Relaxed surfaces of AuSb2 (C2/c)

Miller indices refer to the conventional cell with roughly a = 7.9 Å, b = 7.1 Å, c = 7.1 Å, beta = 122.9°. A slab's termination, or an adsorbate's site, needn't be the most stable one. Unless it was free, the lattice is the bulk crystal's, which may come from another functional.

A (100) slab with CO2H added as an adsorbate (6 Au, 1 C, 1 H, 2 O and 12 Sb atoms), relaxed in r2SCAN with the first 10 atoms held:
22
Lattice="7.0645 0 0 0 7.2225 0 0 0 21.1771" pbc="T T F"
Sb 0.756 2.023 5.467
Sb 6.309 5.634 5.467
Au 5.379 0.948 6.162
Au 1.686 4.559 6.162
Sb 4.343 3.603 6.309
Sb 2.721 7.214 6.309
Sb 2.774 0.197 9.157
Sb 4.291 3.808 9.157
Au 1.766 2.766 9.339
Au 5.298 6.378 9.339
Sb 6.303 1.719 9.535
Sb 0.753 5.334 9.513
Sb 6.261 1.866 12.4
Sb 0.755 5.547 12.364
Au 5.264 4.57 12.543
Au 1.836 0.856 12.552
Sb 2.777 3.451 12.679
Sb 4.309 7.083 13.269
C 2.611 3.568 14.903
O 3.642 2.934 15.492
O 1.722 4.102 15.507
H 3.51 2.995 16.455

A (100) slab with CO2H added as an adsorbate (6 Au, 1 C, 1 H, 2 O and 12 Sb atoms), relaxed in r2SCAN with the first 10 atoms held:
22
Lattice="7.0645 0 0 0 7.2225 0 0 0 21.1771" pbc="T T F"
Sb 0.756 2.023 5.467
Sb 6.309 5.634 5.467
Au 5.379 0.948 6.162
Au 1.686 4.559 6.162
Sb 4.343 3.603 6.309
Sb 2.721 7.214 6.309
Sb 2.774 0.197 9.157
Sb 4.291 3.808 9.157
Au 1.766 2.766 9.339
Au 5.298 6.378 9.339
Sb 6.304 1.714 9.483
Sb 0.749 5.333 9.521
Sb 6.261 1.859 12.344
Sb 0.752 5.543 12.376
Au 1.841 0.836 12.496
Au 5.246 4.579 12.518
Sb 2.778 3.416 12.598
Sb 4.303 7.089 13.281
O 2.794 3.16 14.667
O 2.369 5.325 15.123
C 2.587 4.179 15.461
H 2.628 3.88 16.52

A (100) slab (6 Au and 12 Sb atoms), relaxed in r2SCAN with the first 10 atoms held:
18
Lattice="7.0645 0 0 0 7.2225 0 0 0 21.1771" pbc="T T F"
Sb 0.756 2.023 5.467
Sb 6.309 5.634 5.467
Au 5.379 0.948 6.162
Au 1.686 4.559 6.162
Sb 4.343 3.603 6.309
Sb 2.721 7.214 6.309
Sb 2.774 0.197 9.157
Sb 4.291 3.808 9.157
Au 1.766 2.766 9.339
Au 5.298 6.378 9.339
Sb 6.303 1.727 9.503
Sb 0.761 5.339 9.504
Sb 6.25 1.93 12.351
Sb 0.813 5.545 12.351
Au 1.846 0.984 12.509
Au 5.22 4.591 12.504
Sb 2.779 3.519 13.196
Sb 4.285 7.125 13.2
